Relaxed structures from a DFT study of CH2CC adsorbed on Mo(111)

They can include metastable forms and reference structures, such as a clean host or a free molecule. Learned potentials proposed many of the starting structures, and made any amorphous part.

A slab (C3H2Mo84), relaxed in rev-vdW-DF2 with the first 42 atoms held:
89
Lattice="11.7814 0 0 -5.8907 10.203 0 0 0 25" pbc="T T F"
Mo 9.257 0.486 6
Mo 1.683 1.943 6
Mo 5.891 3.401 6
Mo -1.683 4.859 6
Mo 2.525 6.316 6
Mo 6.732 7.774 6
Mo -0.841 9.231 6
Mo 6.732 0.972 6.909
Mo -0.841 2.429 6.909
Mo 3.366 3.887 6.909
Mo 7.574 5.344 6.909
Mo 0 6.802 6.909
Mo 4.208 8.26 6.909
Mo -3.366 9.717 6.909
Mo 0 0 7.818
Mo 4.208 1.458 7.818
Mo 8.415 2.915 7.818
Mo 0.842 4.373 7.818
Mo 5.049 5.83 7.818
Mo -2.525 7.288 7.818
Mo 1.683 8.745 7.818
Mo 9.257 0.486 8.727
Mo 1.683 1.943 8.727
Mo 5.891 3.401 8.727
Mo -1.683 4.859 8.727
Mo 2.525 6.316 8.727
Mo 6.732 7.774 8.727
Mo -0.841 9.231 8.727
Mo 6.732 0.972 9.636
Mo -0.841 2.429 9.636
Mo 3.366 3.887 9.636
Mo 7.574 5.344 9.636
Mo 0 6.802 9.636
Mo 4.208 8.26 9.636
Mo -3.366 9.717 9.636
Mo 0 0 10.545
Mo 4.208 1.458 10.545
Mo 8.415 2.915 10.545
Mo 0.842 4.373 10.545
Mo 5.049 5.83 10.545
Mo -2.525 7.288 10.545
Mo 1.683 8.745 10.545
Mo 9.255 0.482 11.469
Mo 1.684 1.955 11.467
Mo 5.891 3.393 11.466
Mo -1.683 4.862 11.469
Mo 2.52 6.317 11.458
Mo 6.734 7.777 11.457
Mo -0.838 9.23 11.467
Mo 6.733 0.974 12.408
Mo -0.842 2.426 12.404
Mo 3.371 3.888 12.401
Mo 7.577 5.339 12.397
Mo -0.007 6.795 12.393
Mo 4.21 8.256 12.388
Mo -3.365 9.719 12.392
Mo -0.003 0.006 13.285
Mo 4.204 1.463 13.294
Mo 8.413 2.91 13.299
Mo 0.838 4.385 13.299
Mo 5.056 5.819 13.253
Mo -2.541 7.289 13.29
Mo 1.678 8.723 13.303
Mo 2.568 6.32 14.228
Mo 9.236 0.484 14.282
Mo 1.669 1.958 14.276
Mo 5.897 3.428 14.28
Mo -1.684 4.832 14.274
Mo 6.734 7.755 14.264
Mo -0.83 9.258 14.268
Mo 6.736 0.984 15.033
Mo -0.85 2.415 15.035
Mo 7.575 5.347 15.029
Mo 4.261 8.287 15.008
Mo -3.367 9.725 15.004
Mo 3.392 3.831 15.067
Mo -0.122 6.809 15.055
Mo 0.009 0.007 15.748
Mo 4.19 1.441 15.758
Mo 8.412 2.909 15.754
Mo 0.919 4.416 15.797
Mo 5.007 5.885 15.81
Mo -2.583 7.307 15.766
Mo 1.704 8.647 15.77
C 1.638 6.476 16.217
C 2.647 5.529 16.623
C 3.682 5.74 17.6
H 4.046 4.858 18.143
H 3.644 6.662 18.198

A slab (C3H2Mo84), relaxed in rev-vdW-DF2 with the first 42 atoms held:
89
Lattice="11.7814 0 0 -5.8907 10.203 0 0 0 25" pbc="T T F"
Mo 9.257 0.486 6
Mo 1.683 1.943 6
Mo 5.891 3.401 6
Mo -1.683 4.859 6
Mo 2.525 6.316 6
Mo 6.732 7.774 6
Mo -0.841 9.231 6
Mo 6.732 0.972 6.909
Mo -0.841 2.429 6.909
Mo 3.366 3.887 6.909
Mo 7.574 5.344 6.909
Mo 0 6.802 6.909
Mo 4.208 8.26 6.909
Mo -3.366 9.717 6.909
Mo 0 0 7.818
Mo 4.208 1.458 7.818
Mo 8.415 2.915 7.818
Mo 0.842 4.373 7.818
Mo 5.049 5.83 7.818
Mo -2.525 7.288 7.818
Mo 1.683 8.745 7.818
Mo 9.257 0.486 8.727
Mo 1.683 1.943 8.727
Mo 5.891 3.401 8.727
Mo -1.683 4.859 8.727
Mo 2.525 6.316 8.727
Mo 6.732 7.774 8.727
Mo -0.841 9.231 8.727
Mo 6.732 0.972 9.636
Mo -0.841 2.429 9.636
Mo 3.366 3.887 9.636
Mo 7.574 5.344 9.636
Mo 0 6.802 9.636
Mo 4.208 8.26 9.636
Mo -3.366 9.717 9.636
Mo 0 0 10.545
Mo 4.208 1.458 10.545
Mo 8.415 2.915 10.545
Mo 0.842 4.373 10.545
Mo 5.049 5.83 10.545
Mo -2.525 7.288 10.545
Mo 1.683 8.745 10.545
Mo 9.254 0.487 11.458
Mo 1.69 1.948 11.463
Mo 5.89 3.406 11.466
Mo -1.685 4.861 11.47
Mo 2.529 6.317 11.471
Mo 6.731 7.772 11.459
Mo -0.851 9.227 11.466
Mo 6.726 0.967 12.392
Mo -0.844 2.432 12.396
Mo 3.359 3.884 12.409
Mo 7.578 5.339 12.395
Mo 0.001 6.799 12.402
Mo 4.205 8.258 12.386
Mo -3.372 9.714 12.399
Mo 0 0.014 13.252
Mo 4.195 1.457 13.292
Mo 8.416 2.902 13.289
Mo 0.839 4.373 13.303
Mo 5.065 5.837 13.303
Mo -2.539 7.282 13.298
Mo 1.672 8.742 13.287
Mo 6.698 7.807 14.23
Mo 9.268 0.499 14.267
Mo 1.65 1.935 14.273
Mo 5.854 3.398 14.266
Mo -1.67 4.873 14.276
Mo 2.522 6.298 14.284
Mo -0.855 9.217 14.273
Mo 6.716 0.967 15.005
Mo -0.857 2.431 15.028
Mo 3.347 3.885 15.039
Mo 0.006 6.804 15.035
Mo 4.146 8.29 15.008
Mo 7.619 5.236 15.057
Mo -3.34 9.767 15.065
Mo 1.66 8.75 15.748
Mo 4.223 1.456 15.757
Mo 8.415 2.863 15.766
Mo 0.834 4.371 15.756
Mo 5.108 5.903 15.773
Mo -2.607 7.34 15.796
Mo 5.854 10.14 15.807
C 7.03 6.924 16.219
C -4.443 8.275 16.618
C -5.14 9.067 17.597
H -4.554 9.823 18.139
H 5.866 8.572 18.2
